Relaxed point defects in In3SeS2 (Cmcm)

Each is one defect in a periodic cell, named by the atoms that it adds and removes. Nearby atoms may have rearranged, and its site needn't be the most stable one. Unless it was free, the lattice is the bulk crystal's, which may come from another functional.

One In vacancy (In35S24Se12, charge +1, atomic moments summing to 1.3 μB), loosely relaxed in r2SCAN+rVV10:
71
Lattice="5.8768 -10.1727 0 5.8768 10.1727 0 0 0 16.5743" pbc="T T T"
Se 5.855 -5.619 1.427
S 3.949 4.549 1.368
S 7.814 -2.209 1.543
S 9.781 1.142 1.543
S 7.873 4.561 1.531
Se 5.897 7.963 1.455
S 3.912 -2.209 1.573
S 2.211 1.35 2.114
Se 5.484 1.419 2.263
In 7.989 -4.568 2.565
In 7.857 2.312 2.633
In 5.796 5.551 2.597
In 5.885 -7.934 2.654
In 3.888 -4.463 2.723
In 5.873 -1.09 2.655
In 9.75 -1.101 2.696
In 1.996 -1.009 2.668
In 7.868 -4.554 5.36
In 5.916 5.552 5.386
In 5.85 -7.902 5.476
In 3.891 -4.5 5.504
In 2.016 -1.165 5.481
In 5.881 -1.225 5.485
In 9.765 -1.122 5.476
In 7.939 2.345 5.454
S 7.856 -2.324 6.599
S 3.93 -2.26 6.686
S 1.803 1.031 6.744
S 9.806 1.119 6.651
S 7.845 4.539 6.68
S 3.928 4.628 6.7
Se 5.875 7.858 6.718
Se 5.909 -5.624 6.775
Se 6.124 1.019 6.87
In 3.892 2.233 7.1
Se 5.852 -7.927 9.729
Se 5.859 -1.169 9.731
Se 5.885 5.63 9.741
S 3.915 -4.537 9.842
S 7.825 -4.535 9.849
S 1.962 -1.158 9.825
S 9.778 -1.148 9.814
S 7.848 2.249 9.836
S 3.904 2.251 9.796
In 5.866 -5.624 11.03
In 3.868 -2.31 11.034
In 7.873 -2.29 11.019
In 1.936 1.06 11.003
In 5.925 1.129 11.002
In 9.748 1.073 11.023
In 3.876 4.545 11.034
In 7.886 4.482 11.032
In 5.863 7.952 11.001
In 5.868 -5.623 13.82
In 3.881 -2.296 13.824
In 7.872 -2.286 13.818
In 2.016 1.098 13.805
In 9.746 1.081 13.82
In 5.857 1.17 13.81
In 3.877 4.468 13.84
In 7.883 4.479 13.819
In 5.867 7.955 13.798
S 3.914 -4.533 14.993
S 7.831 -4.534 14.972
S 1.954 -1.136 14.968
S 9.789 -1.15 14.994
S 3.912 2.235 15.003
S 7.821 2.233 14.987
Se 5.885 -7.945 15.081
Se 5.874 -1.126 15.096
Se 5.882 5.644 15.068

One In vacancy (In35S24Se12, charge +3), loosely relaxed in r2SCAN+rVV10:
71
Lattice="5.8768 -10.1727 0 5.8768 10.1727 0 0 0 16.5743" pbc="T T T"
Se 5.834 -5.667 1.285
S 3.831 -2.111 1.535
S 7.865 -2.109 1.521
Se 5.847 1.194 1.508
S 3.902 4.598 1.483
S 7.805 4.596 1.495
Se 5.861 8.038 1.457
In 3.946 -4.46 2.535
In 7.753 -4.462 2.508
S 1.506 1.479 2.537
S 10.197 1.461 2.508
In 7.939 2.356 2.549
In 3.767 2.37 2.56
In 5.854 -1.162 2.697
In 1.935 -0.964 2.747
In 9.771 -0.98 2.732
In 5.849 5.683 2.664
In 3.88 -4.548 5.341
In 7.865 -4.542 5.311
In 5.861 5.574 5.442
In 5.868 -1.262 5.473
In 9.748 -1.237 5.537
In 3.819 2.281 5.47
In 7.918 2.27 5.47
In 1.978 -1.221 5.55
S 3.93 -2.362 6.633
S 7.799 -2.368 6.634
Se 5.868 1.115 6.639
S 3.874 4.513 6.584
S 7.856 4.505 6.573
Se 5.881 -5.518 6.778
S 2.141 0.979 6.807
S 9.6 0.966 6.791
Se 5.868 7.827 6.821
In 5.864 -8.046 7.034
Se 5.892 -1.138 9.72
Se 5.893 5.624 9.736
Se 5.882 -7.959 9.801
S 7.876 -4.554 9.815
S 1.967 -1.174 9.839
S 9.814 -1.16 9.805
S 3.945 2.238 9.812
S 7.837 2.238 9.823
S 3.924 -4.554 9.851
In 5.916 -5.554 11.019
In 3.904 -2.306 10.987
In 7.901 -2.313 10.978
In 2.1 1.044 11.015
In 9.677 1.028 11.028
In 5.889 1.16 11.021
In 3.901 4.466 11.021
In 7.884 4.466 11.02
In 5.876 7.93 11.021
In 5.92 -5.669 13.818
In 3.908 -2.307 13.807
In 7.904 -2.312 13.787
In 2.009 1.088 13.809
In 9.776 1.079 13.817
In 5.887 1.154 13.822
In 3.895 4.463 13.814
In 7.89 4.465 13.828
In 5.882 7.93 13.811
S 1.984 -1.16 14.948
S 3.959 -4.555 14.957
S 7.856 -4.544 14.97
S 9.804 -1.156 14.976
S 3.92 2.228 14.995
S 7.859 2.228 14.991
Se 5.893 -7.966 15.104
Se 5.907 -1.169 15.07
Se 5.896 5.624 15.08

One In vacancy (In35S24Se12, charge -1), relaxed in r2SCAN+rVV10:
71
Lattice="5.8768 -10.1727 0 5.8768 10.1727 0 0 0 16.5743" pbc="T T T"
Se 5.838 -5.623 1.444
Se 5.934 8.14 1.439
S 7.791 -2.051 1.526
S 7.886 4.546 1.545
S 3.932 4.654 1.478
S 3.92 -2.163 1.598
S 9.79 1.208 1.594
Se 5.497 1.436 2.354
In 7.925 -4.407 2.531
S 2.291 1.439 2.472
In 5.852 5.7 2.545
In 9.75 -1.035 2.748
In 3.88 -4.43 2.751
In 5.812 -7.85 2.877
In 2.03 -1.059 2.879
In 5.859 -1.141 2.875
In 7.926 2.375 2.859
In 3.868 1.995 4.611
In 7.824 -4.529 5.308
In 5.936 5.577 5.322
In 5.82 -7.999 5.637
In 3.879 -4.544 5.562
In 1.98 -1.26 5.639
In 5.888 -1.331 5.643
In 9.746 -1.139 5.556
In 7.921 2.239 5.627
S 3.914 4.179 5.987
S 2.127 1.137 6.413
Se 5.694 1.132 6.534
S 7.904 -2.402 6.739
S 7.795 4.52 6.715
Se 5.933 -5.641 6.818
S 3.909 -2.358 6.846
Se 5.8 7.775 6.839
S 9.785 1.043 6.859
Se 5.888 -7.931 9.749
Se 5.892 -1.141 9.74
Se 5.86 5.609 9.773
S 7.861 -4.551 9.897
S 3.92 -4.548 9.887
S 1.959 -1.144 9.862
S 9.795 -1.15 9.882
S 7.841 2.242 9.861
S 3.918 2.267 9.86
In 5.888 -5.631 11.047
In 3.891 -2.29 11.021
In 7.873 -2.299 11.044
In 2.011 1.1 11.027
In 9.764 1.097 11.035
In 5.871 1.166 11.022
In 5.881 7.928 11.036
In 3.886 4.471 11.106
In 7.871 4.475 11.05
In 5.878 -5.627 13.843
In 3.89 -2.277 13.816
In 7.859 -2.276 13.838
In 2.011 1.11 13.816
In 9.755 1.11 13.832
In 5.867 1.17 13.819
In 7.872 4.486 13.844
In 5.884 7.946 13.83
In 3.883 4.485 13.906
S 3.918 -4.516 14.99
S 7.819 -4.513 15.012
S 1.97 -1.129 14.983
S 9.794 -1.134 14.986
S 3.919 2.228 15.037
S 7.826 2.24 15.011
Se 5.89 -7.942 15.123
Se 5.866 -1.121 15.123
Se 5.898 5.653 15.133

One In vacancy (In35S24Se12, charge -3), relaxed in r2SCAN+rVV10:
71
Lattice="5.8768 -10.1727 0 5.8768 10.1727 0 0 0 16.5743" pbc="T T T"
Se 5.877 -5.636 1.531
S 3.916 4.54 1.517
Se 5.908 7.921 1.529
S 3.92 -2.276 1.606
S 7.838 -2.248 1.583
S 9.79 1.149 1.596
S 2.02 1.159 1.559
Se 5.688 1.188 1.634
S 7.827 4.51 1.599
In 5.989 -8.017 2.72
In 7.987 -4.536 2.724
In 5.884 -1.11 2.743
In 9.758 -1.095 2.732
In 2.036 -0.98 2.726
In 7.773 2.218 2.718
In 5.78 5.539 2.726
In 3.852 -4.509 2.773
In 3.812 2.347 4.804
In 5.93 -8.002 5.526
In 7.946 -4.497 5.532
In 5.883 -1.154 5.541
In 9.751 -1.094 5.541
In 2.022 -1.043 5.528
In 7.832 2.25 5.523
In 5.821 5.577 5.532
In 3.855 -4.508 5.557
S 3.914 -2.27 6.727
S 7.847 -2.251 6.74
S 2 1.148 6.701
S 9.793 1.141 6.717
Se 5.777 1.168 6.715
S 3.915 4.522 6.726
S 7.818 4.509 6.72
Se 5.89 -5.646 6.784
Se 5.895 7.925 6.791
Se 5.893 -7.933 9.75
Se 5.884 -1.132 9.741
Se 5.878 5.635 9.751
S 3.923 -4.524 9.893
S 7.842 -4.526 9.898
S 1.97 -1.14 9.894
S 9.802 -1.135 9.899
S 3.924 2.252 9.901
S 7.84 2.251 9.891
In 5.882 -5.633 11.045
In 5.886 7.932 11.049
In 3.905 -2.277 11.053
In 7.865 -2.277 11.051
In 2.001 1.102 11.063
In 9.774 1.114 11.052
In 5.883 1.155 11.058
In 3.893 4.496 11.06
In 7.869 4.498 11.051
In 5.88 -5.632 13.844
In 7.855 -2.281 13.848
In 9.774 1.121 13.849
In 7.861 4.503 13.849
In 5.886 7.931 13.849
In 3.907 -2.278 13.851
In 2.001 1.108 13.866
In 5.873 1.166 13.867
In 3.888 4.493 13.862
S 3.921 -4.529 15
S 7.832 -4.527 15.002
S 1.968 -1.144 15.005
S 9.796 -1.134 14.988
S 3.919 2.259 15.028
S 7.842 2.257 15.012
Se 5.887 -7.921 15.153
Se 5.883 -1.128 15.163
Se 5.875 5.639 15.153

One In vacancy (In35S24Se12, charge +2, atomic moments summing to 0.6 μB), loosely relaxed in r2SCAN+rVV10:
71
Lattice="5.8768 -10.1727 0 5.8768 10.1727 0 0 0 16.5743" pbc="T T T"
Se 5.852 -5.587 1.289
Se 5.864 8.033 1.426
S 3.833 -2.094 1.532
S 7.881 -2.092 1.529
Se 5.86 1.201 1.518
S 3.912 4.603 1.505
S 7.814 4.6 1.5
S 10.243 1.46 2.444
In 7.795 -4.418 2.544
S 1.495 1.457 2.467
In 7.976 2.35 2.544
In 3.922 -4.42 2.556
In 3.757 2.354 2.55
In 5.858 -1.158 2.702
In 5.866 5.706 2.674
In 1.916 -0.989 2.78
In 9.804 -0.984 2.768
In 7.87 -4.534 5.342
In 3.864 -4.537 5.354
In 7.919 2.261 5.441
In 1.957 -1.255 5.547
In 5.863 -1.273 5.486
In 9.765 -1.255 5.536
In 3.809 2.264 5.456
In 5.87 5.6 5.456
Se 5.866 1.117 6.629
S 3.883 4.496 6.575
S 7.852 4.488 6.577
S 3.927 -2.364 6.66
S 7.798 -2.365 6.659
Se 5.871 -5.53 6.769
S 2.121 0.972 6.791
S 9.595 0.965 6.791
Se 5.86 7.82 6.881
In 5.854 -8.06 7.011
Se 5.89 -1.144 9.706
Se 5.897 5.6 9.738
Se 5.886 -7.962 9.793
S 3.915 -4.558 9.832
S 7.87 -4.557 9.82
S 1.972 -1.173 9.824
S 9.81 -1.163 9.818
S 3.952 2.236 9.811
S 7.832 2.237 9.817
In 5.898 -5.554 11.012
In 3.901 -2.312 10.988
In 7.888 -2.312 10.983
In 2.104 1.037 11.009
In 9.676 1.036 11.022
In 5.891 1.148 11.02
In 3.898 4.462 11.023
In 7.889 4.459 11.033
In 5.888 7.918 11.011
In 5.898 -5.661 13.81
In 3.905 -2.304 13.793
In 7.881 -2.305 13.789
In 2.007 1.084 13.803
In 9.776 1.084 13.813
In 5.889 1.153 13.822
In 3.896 4.465 13.815
In 7.888 4.465 13.828
In 5.888 7.931 13.799
S 3.949 -4.548 14.967
S 7.844 -4.547 14.965
S 1.982 -1.157 14.952
S 9.798 -1.157 14.958
S 3.917 2.226 14.994
S 7.861 2.224 14.998
Se 5.894 -7.959 15.103
Se 5.892 -1.16 15.082
Se 5.889 5.628 15.083

One In vacancy (In35S24Se12, charge -2, atomic moments summing to 0.7 μB), loosely relaxed in r2SCAN+rVV10:
71
Lattice="5.8768 -10.1727 0 5.8768 10.1727 0 0 0 16.5743" pbc="T T T"
Se 5.864 -5.634 1.481
S 7.83 -2.191 1.541
Se 5.885 8 1.454
S 3.915 -2.252 1.578
S 9.786 1.141 1.564
S 7.846 4.522 1.582
S 3.92 4.465 1.727
Se 5.588 1.284 2.006
S 2.206 1.3 2.118
In 7.92 -4.47 2.69
In 5.842 5.635 2.692
In 5.863 -7.947 2.782
In 3.869 -4.487 2.763
In 5.871 -1.172 2.793
In 2.011 -1.084 2.789
In 9.744 -1.084 2.752
In 7.868 2.277 2.781
In 3.87 2.243 4.402
In 7.882 -4.487 5.475
In 5.883 5.616 5.477
In 5.85 -7.981 5.556
In 3.878 -4.517 5.56
In 2.003 -1.15 5.562
In 5.881 -1.235 5.574
In 9.747 -1.109 5.564
In 7.885 2.252 5.564
S 3.916 4.35 6.347
S 2.14 1.213 6.361
Se 5.676 1.194 6.491
S 7.822 4.516 6.72
Se 5.899 -5.646 6.818
S 3.912 -2.3 6.782
S 7.865 -2.286 6.767
S 9.789 1.101 6.793
Se 5.856 7.901 6.85
Se 5.888 -1.128 9.742
Se 5.894 -7.931 9.754
Se 5.866 5.623 9.763
S 3.922 -4.532 9.904
S 7.854 -4.536 9.898
S 1.964 -1.139 9.888
S 9.799 -1.138 9.903
S 3.923 2.26 9.873
S 7.841 2.251 9.877
In 3.902 -2.275 11.045
In 7.865 -2.286 11.049
In 2.012 1.106 11.047
In 9.769 1.112 11.046
In 5.878 1.167 11.041
In 5.884 7.929 11.049
In 5.889 -5.629 11.051
In 3.889 4.48 11.082
In 7.866 4.489 11.055
In 3.899 -2.271 13.846
In 7.853 -2.28 13.848
In 2.01 1.11 13.842
In 9.764 1.115 13.844
In 5.869 1.169 13.845
In 5.884 7.935 13.85
In 5.886 -5.626 13.855
In 3.883 4.484 13.885
In 7.861 4.495 13.855
S 3.919 -4.521 14.996
S 7.833 -4.521 15.021
S 1.966 -1.132 15.004
S 9.792 -1.135 14.987
S 3.918 2.242 15.044
S 7.833 2.249 15.016
Se 5.891 -7.934 15.141
Se 5.877 -1.119 15.153
Se 5.876 5.64 15.155

One Se vacancy (In36S24Se11, charge +2), relaxed in r2SCAN+rVV10:
71
Lattice="5.8768 -10.1727 0 5.8768 10.1727 0 0 0 16.5743" pbc="T T T"
Se 5.871 1.133 1.417
Se 5.875 7.931 1.371
S 3.944 -2.302 1.53
S 7.819 -2.305 1.536
S 1.94 1.175 1.533
S 9.814 1.176 1.529
S 3.865 4.536 1.529
S 7.876 4.533 1.523
In 5.88 -1.157 2.729
In 1.995 -1.11 2.661
In 9.763 -1.103 2.668
In 3.896 2.288 2.723
In 7.852 2.282 2.715
In 5.873 5.634 2.661
In 5.875 -8.265 2.908
In 3.597 -4.339 2.916
In 8.149 -4.339 2.931
In 1.982 -1.109 5.481
In 5.875 -1.147 5.523
In 9.774 -1.106 5.486
In 3.903 2.28 5.513
In 7.841 2.276 5.505
In 5.872 5.646 5.482
In 5.873 -7.952 5.721
In 3.874 -4.497 5.723
In 7.874 -4.493 5.739
S 3.907 -2.212 6.698
S 7.847 -2.205 6.703
S 1.999 1.114 6.693
S 9.745 1.117 6.694
S 3.967 4.513 6.701
S 7.783 4.51 6.691
Se 5.874 1.139 6.815
Se 5.879 7.931 6.785
Se 5.871 -5.644 6.921
Se 5.882 5.638 9.75
Se 5.882 -7.935 9.764
S 3.917 -4.528 9.847
S 7.846 -4.529 9.847
Se 5.882 -1.144 9.754
S 9.798 -1.14 9.848
S 7.845 2.248 9.848
S 1.966 -1.142 9.854
S 3.919 2.247 9.85
In 5.882 -5.611 11.021
In 3.883 -2.291 11.03
In 7.885 -2.29 11.028
In 2.013 1.091 11.038
In 9.752 1.091 11.035
In 5.884 1.169 11.026
In 3.884 4.483 11.024
In 7.881 4.485 11.024
In 5.88 7.949 11.024
In 5.88 -5.609 13.807
In 3.883 -2.301 13.821
In 7.881 -2.307 13.819
In 1.999 1.107 13.829
In 9.764 1.107 13.826
In 5.879 1.171 13.819
In 3.867 4.488 13.816
In 7.893 4.488 13.816
In 5.879 7.951 13.818
S 3.929 -4.536 15.007
S 7.829 -4.541 15.009
S 1.966 -1.14 14.992
S 9.792 -1.137 14.992
S 3.918 2.256 15.001
S 7.841 2.252 14.998
Se 5.881 -7.901 15.112
Se 5.884 -1.145 15.09
Se 5.88 5.63 15.08

One Se vacancy (In36S24Se11, charge -2), relaxed in r2SCAN+rVV10:
71
Lattice="5.8768 -10.1727 0 5.8768 10.1727 0 0 0 16.5743" pbc="T T T"
Se 5.852 0.983 1.514
S 4.054 4.469 1.543
S 7.677 4.468 1.547
Se 5.867 7.904 1.505
S 3.93 -2.457 1.639
S 7.824 -2.422 1.625
S 1.862 1.217 1.618
S 9.848 1.184 1.612
In 5.825 -7.223 2.597
In 3.991 -4.931 2.613
In 7.719 -4.896 2.582
In 2.022 -1.088 2.696
In 9.709 -1.096 2.711
In 7.858 2.243 2.7
In 3.866 2.255 2.714
In 5.875 -1.346 2.789
In 5.856 5.607 2.823
In 5.899 -7.769 5.377
In 3.887 -4.431 5.445
In 7.971 -4.397 5.425
In 2.022 -1.055 5.497
In 9.739 -1.052 5.51
In 3.886 2.331 5.515
In 7.889 2.327 5.499
In 5.894 -1.188 5.585
In 5.889 5.603 5.601
S 1.927 1.199 6.635
S 9.856 1.217 6.627
S 7.869 4.533 6.736
Se 5.922 -5.524 6.81
S 3.889 -2.189 6.753
S 7.88 -2.172 6.788
Se 5.89 1.163 6.794
S 3.942 4.522 6.77
Se 5.886 7.971 6.785
Se 5.878 -7.934 9.74
Se 5.874 -1.146 9.763
Se 5.88 5.641 9.766
S 3.905 -4.522 9.876
S 7.858 -4.521 9.875
S 1.958 -1.131 9.894
S 9.799 -1.128 9.892
S 3.912 2.242 9.894
S 7.842 2.247 9.893
In 5.882 -5.619 10.996
In 7.874 -2.284 11.046
In 5.879 1.154 11.049
In 3.887 4.489 11.047
In 3.881 -2.286 11.052
In 1.982 1.108 11.063
In 9.773 1.111 11.059
In 7.873 4.492 11.051
In 5.878 7.945 11.05
In 5.877 -5.627 13.794
In 3.887 -2.299 13.849
In 7.868 -2.301 13.844
In 5.872 1.142 13.846
In 3.882 4.484 13.843
In 7.87 4.487 13.847
In 5.876 7.943 13.843
In 1.989 1.106 13.862
In 9.763 1.108 13.857
S 7.822 -4.551 15.003
S 3.932 -4.549 15.006
S 1.962 -1.144 15.012
S 9.788 -1.141 15.007
S 3.921 2.245 15.013
S 7.827 2.243 15.007
Se 5.876 -7.897 15.14
Se 5.878 -1.16 15.136
Se 5.873 5.639 15.118

One Se vacancy (In36S24Se11, charge -4), relaxed in r2SCAN+rVV10:
71
Lattice="5.8768 -10.1727 0 5.8768 10.1727 0 0 0 16.5743" pbc="T T T"
Se 5.861 0.993 1.487
S 4.048 4.452 1.541
S 7.679 4.46 1.549
Se 5.864 7.863 1.513
S 3.937 -2.443 1.612
S 7.808 -2.417 1.594
S 1.946 1.117 1.615
S 9.78 1.101 1.626
In 5.817 -7.089 2.198
In 7.711 -4.873 2.542
In 3.988 -4.886 2.6
In 2.032 -1.136 2.699
In 9.695 -1.148 2.716
In 3.875 2.237 2.707
In 7.851 2.236 2.699
In 5.873 -1.326 2.762
In 5.852 5.573 2.827
In 5.902 -7.733 5.084
In 3.855 -4.43 5.426
In 7.957 -4.407 5.38
In 2.01 -1.074 5.485
In 9.741 -1.069 5.499
In 3.877 2.319 5.502
In 7.89 2.322 5.492
In 5.888 -1.206 5.564
In 5.886 5.583 5.604
S 1.866 1.211 6.528
S 9.914 1.234 6.511
Se 5.909 -5.559 6.708
S 3.888 -2.191 6.748
S 3.912 4.519 6.749
S 7.872 -2.192 6.766
Se 5.888 1.144 6.771
S 7.866 4.519 6.75
Se 5.879 7.952 6.783
S 3.95 2.3 9.739
Se 5.878 -1.134 9.781
S 7.841 2.288 9.792
Se 5.891 5.659 9.794
Se 5.894 -7.981 9.873
S 1.958 -1.17 9.862
S 9.817 -1.147 9.887
S 3.983 -4.566 9.974
S 7.788 -4.56 9.975
In 7.892 -2.274 11.047
In 5.873 1.23 10.992
In 3.893 4.456 11.025
In 7.88 4.465 11.044
In 3.871 -2.28 11.052
In 2.141 1.083 11.139
In 5.891 7.974 11.08
In 5.888 -5.733 11.205
In 9.677 1.097 11.165
In 3.847 -2.238 13.834
In 7.91 -2.224 13.829
In 5.859 1.204 13.803
In 3.852 4.43 13.821
In 7.902 4.433 13.84
In 1.559 1.127 13.944
In 5.88 7.927 13.876
In 5.878 -5.641 14.038
In 10.184 1.146 13.977
S 3.807 2.192 14.929
S 7.914 2.188 14.934
S 3.866 -4.47 15.025
S 7.897 -4.465 15.012
S 1.944 -1.169 15.057
S 9.816 -1.159 15.058
Se 5.877 -1.116 15.077
Se 5.872 5.575 15.078
Se 5.859 -7.559 15.817

One Se vacancy (In36S24Se11, charge +1, atomic moments summing to 0.5 μB), relaxed in r2SCAN+rVV10:
71
Lattice="5.8768 -10.1727 0 5.8768 10.1727 0 0 0 16.5743" pbc="T T T"
Se 5.873 1.13 1.416
Se 5.877 7.934 1.397
S 3.953 -2.337 1.597
S 7.807 -2.327 1.594
S 1.909 1.219 1.604
S 9.84 1.212 1.603
S 3.856 4.539 1.585
S 7.896 4.54 1.588
In 5.877 -1.155 2.735
In 1.986 -1.099 2.686
In 9.773 -1.098 2.693
In 3.903 2.286 2.728
In 7.848 2.283 2.721
In 5.876 5.644 2.695
In 5.874 -7.754 2.765
In 3.983 -4.57 2.785
In 7.8 -4.547 2.804
In 1.978 -1.112 5.483
In 5.877 -1.136 5.524
In 9.771 -1.111 5.488
In 3.908 2.271 5.518
In 7.833 2.268 5.51
In 5.872 5.643 5.492
In 5.876 -7.924 5.612
In 3.903 -4.517 5.633
In 7.843 -4.517 5.647
S 3.908 -2.239 6.67
S 7.843 -2.238 6.679
S 1.973 1.123 6.671
S 9.774 1.128 6.666
S 3.941 4.521 6.681
S 7.808 4.518 6.672
Se 5.872 1.138 6.848
Se 5.876 7.93 6.8
Se 5.87 -5.65 6.926
Se 5.88 5.631 9.75
Se 5.883 -7.939 9.763
Se 5.883 -1.153 9.758
S 3.916 -4.528 9.858
S 7.845 -4.533 9.859
S 1.963 -1.14 9.864
S 9.797 -1.137 9.86
S 7.844 2.246 9.86
S 3.914 2.25 9.861
In 5.88 -5.619 11.021
In 3.88 -2.292 11.037
In 7.885 -2.294 11.035
In 2.007 1.094 11.045
In 9.757 1.096 11.042
In 5.879 1.163 11.026
In 3.884 4.486 11.035
In 7.879 4.485 11.031
In 5.879 7.941 11.029
In 5.881 -5.609 13.808
In 3.885 -2.304 13.83
In 7.877 -2.303 13.829
In 1.994 1.107 13.839
In 9.762 1.103 13.835
In 5.882 1.162 13.82
In 3.872 4.486 13.829
In 7.886 4.488 13.825
In 5.88 7.946 13.828
S 3.93 -4.543 15.009
S 7.829 -4.54 15.012
S 1.968 -1.142 14.995
S 9.792 -1.141 14.998
S 3.923 2.248 14.996
S 7.839 2.25 14.996
Se 5.875 -7.899 15.116
Se 5.881 -1.148 15.099
Se 5.879 5.63 15.098

One Se vacancy (In36S24Se11, charge -5, atomic moments summing to 0.6 μB), loosely relaxed in r2SCAN+rVV10:
71
Lattice="5.8768 -10.1727 0 5.8768 10.1727 0 0 0 16.5743" pbc="T T T"
Se 5.861 0.988 1.494
S 4.03 4.451 1.547
Se 5.863 7.861 1.521
S 3.943 -2.446 1.606
S 7.807 -2.41 1.591
S 1.965 1.076 1.639
S 7.677 4.462 1.561
S 9.763 1.082 1.656
In 5.801 -7.062 2.222
In 7.692 -4.856 2.545
In 3.985 -4.868 2.614
In 2.044 -1.161 2.711
In 9.691 -1.161 2.727
In 3.872 2.23 2.706
In 7.843 2.235 2.706
In 5.872 -1.327 2.763
In 5.839 5.569 2.828
In 5.898 -7.734 5.079
In 3.833 -4.422 5.428
In 7.967 -4.402 5.375
In 2.016 -1.093 5.49
In 9.736 -1.084 5.504
In 3.876 2.316 5.499
In 7.884 2.32 5.495
In 5.882 -1.209 5.563
In 5.877 5.565 5.605
S 1.857 1.205 6.511
S 9.916 1.228 6.498
Se 5.904 -5.562 6.688
S 3.896 -2.193 6.762
S 7.86 -2.195 6.768
Se 5.883 1.14 6.774
S 3.902 4.507 6.757
S 7.859 4.511 6.758
Se 5.879 7.936 6.773
S 1.976 -1.286 9.737
S 9.808 -1.271 9.745
Se 5.892 -1.158 9.788
S 3.926 2.272 9.755
S 7.857 2.274 9.775
Se 5.883 5.6 9.799
Se 5.877 -8.101 9.972
S 4.012 -4.622 9.981
S 7.751 -4.63 9.989
In 3.862 -2.32 11.023
In 7.923 -2.319 11.02
In 5.888 1.224 10.963
In 3.869 4.423 11.039
In 7.898 4.432 11.045
In 5.89 7.954 10.991
In 2.188 0.925 11.177
In 9.584 0.926 11.207
In 5.879 -5.84 11.265
In 3.813 -2.193 13.803
In 7.958 -2.178 13.799
In 5.883 1.237 13.764
In 3.862 4.47 13.833
In 7.905 4.475 13.841
In 5.888 8.029 13.796
In 1.62 1.37 13.987
In 10.152 1.369 14.021
In 5.886 -5.686 14.088
S 3.865 -4.428 15.02
S 7.909 -4.42 15.007
S 1.928 -1.054 14.993
Se 5.882 -1.097 15.016
S 9.847 -1.06 15.002
S 3.92 2.258 14.979
S 7.841 2.26 14.984
Se 5.88 5.685 15.029
Se 5.877 -7.469 16.017

One S vacancy (In36S23Se12, charge +2), relaxed in r2SCAN+rVV10:
71
Lattice="5.8768 -10.1727 0 5.8768 10.1727 0 0 0 16.5743" pbc="T T T"
Se 5.932 -5.64 1.398
Se 5.839 1.206 1.422
Se 5.834 7.867 1.421
S 7.832 -2.267 1.55
S 3.912 -2.247 1.5
S 1.972 1.143 1.543
S 9.783 1.131 1.54
S 7.825 4.54 1.545
In 5.86 -7.951 2.709
In 3.91 -4.476 2.678
In 1.984 -1.129 2.684
In 5.848 -1.14 2.683
In 9.752 -1.094 2.737
In 7.881 2.289 2.729
In 7.592 -4.336 2.915
In 3.866 1.975 2.931
In 6.171 5.779 2.941
In 5.852 -7.953 5.503
In 3.888 -4.469 5.491
In 5.859 -1.152 5.503
In 1.994 -1.113 5.499
In 9.76 -1.091 5.522
In 7.884 2.281 5.519
In 7.861 -4.494 5.723
In 3.872 2.272 5.74
In 5.893 5.617 5.751
S 3.914 -2.244 6.67
S 7.825 -2.21 6.699
S 1.903 1.11 6.707
S 9.791 1.137 6.689
S 7.899 4.51 6.714
Se 5.827 -5.664 6.822
Se 5.918 1.125 6.842
S 3.91 4.527 6.797
Se 5.877 7.972 6.841
Se 5.877 -7.923 9.749
S 3.92 -4.525 9.847
S 7.832 -4.522 9.838
Se 5.882 -1.143 9.751
S 9.799 -1.135 9.848
S 3.918 2.244 9.837
S 7.842 2.251 9.848
Se 5.891 5.64 9.753
S 1.964 -1.14 9.851
In 5.878 -5.611 11.023
In 3.881 -2.29 11.026
In 7.886 -2.287 11.025
In 2 1.098 11.022
In 9.756 1.099 11.029
In 5.882 1.17 11.023
In 3.873 4.488 10.997
In 7.891 4.485 11.028
In 5.879 7.954 11.027
In 5.886 -5.608 13.814
In 3.876 -2.29 13.82
In 7.89 -2.294 13.817
In 2.005 1.099 13.813
In 9.755 1.097 13.822
In 5.877 1.178 13.814
In 3.874 4.484 13.78
In 7.879 4.488 13.819
In 5.879 7.941 13.82
S 3.92 -4.531 14.992
S 7.855 -4.536 14.991
S 1.958 -1.137 14.994
S 9.801 -1.141 15.001
S 3.914 2.265 14.988
S 7.838 2.252 14.998
Se 5.883 -7.921 15.09
Se 5.884 -1.138 15.082
Se 5.859 5.62 15.091

One S vacancy (In36S23Se12, charge -2), relaxed in r2SCAN+rVV10:
71
Lattice="5.8768 -10.1727 0 5.8768 10.1727 0 0 0 16.5743" pbc="T T T"
Se 5.683 -5.675 1.47
Se 5.767 1.193 1.538
S 7.977 4.465 1.528
Se 5.879 7.793 1.538
S 7.847 -2.435 1.62
S 3.9 -2.266 1.611
S 9.759 0.995 1.596
S 1.993 1.179 1.585
In 5.728 5.22 2.549
In 7.938 -4.879 2.635
In 3.775 2.96 2.595
In 5.847 -7.995 2.689
In 5.9 -1.184 2.718
In 1.973 -1.071 2.732
In 7.862 2.254 2.712
In 3.811 -4.48 2.841
In 9.745 -1.252 2.78
In 3.904 2.467 5.379
In 5.992 5.71 5.398
In 5.898 -7.917 5.491
In 7.915 -4.407 5.453
In 5.904 -1.138 5.518
In 2.004 -1.04 5.528
In 7.896 2.333 5.516
In 3.881 -4.493 5.618
In 9.778 -1.103 5.576
S 2.026 1.229 6.643
S 3.93 -2.205 6.709
Se 5.85 1.202 6.739
S 9.816 1.168 6.693
S 3.98 4.651 6.692
Se 5.927 -5.628 6.815
S 7.833 -2.182 6.77
S 7.868 4.516 6.784
Se 5.925 8.007 6.874
Se 5.889 5.644 9.744
Se 5.88 -7.93 9.759
Se 5.872 -1.137 9.76
S 3.917 -4.526 9.897
S 7.826 -4.526 9.881
S 1.964 -1.138 9.9
S 9.786 -1.141 9.891
S 3.915 2.238 9.885
S 7.832 2.243 9.895
In 5.877 -5.629 11.049
In 7.861 -2.287 11.05
In 9.764 1.102 11.049
In 3.89 4.496 11.007
In 5.875 7.936 11.047
In 3.89 -2.283 11.058
In 1.99 1.103 11.062
In 5.874 1.155 11.061
In 7.865 4.491 11.051
In 5.871 -5.632 13.849
In 3.888 -2.28 13.847
In 7.866 -2.296 13.848
In 9.758 1.09 13.84
In 3.882 4.486 13.797
In 7.862 4.486 13.849
In 1.986 1.095 13.856
In 5.878 1.153 13.862
In 5.874 7.926 13.852
S 3.91 -4.527 14.994
S 7.847 -4.55 15.001
S 9.79 -1.151 15.009
S 1.955 -1.149 15.014
S 7.841 2.243 15.011
S 3.911 2.263 15
Se 5.868 -7.936 15.134
Se 5.88 -1.149 15.149
Se 5.854 5.614 15.137
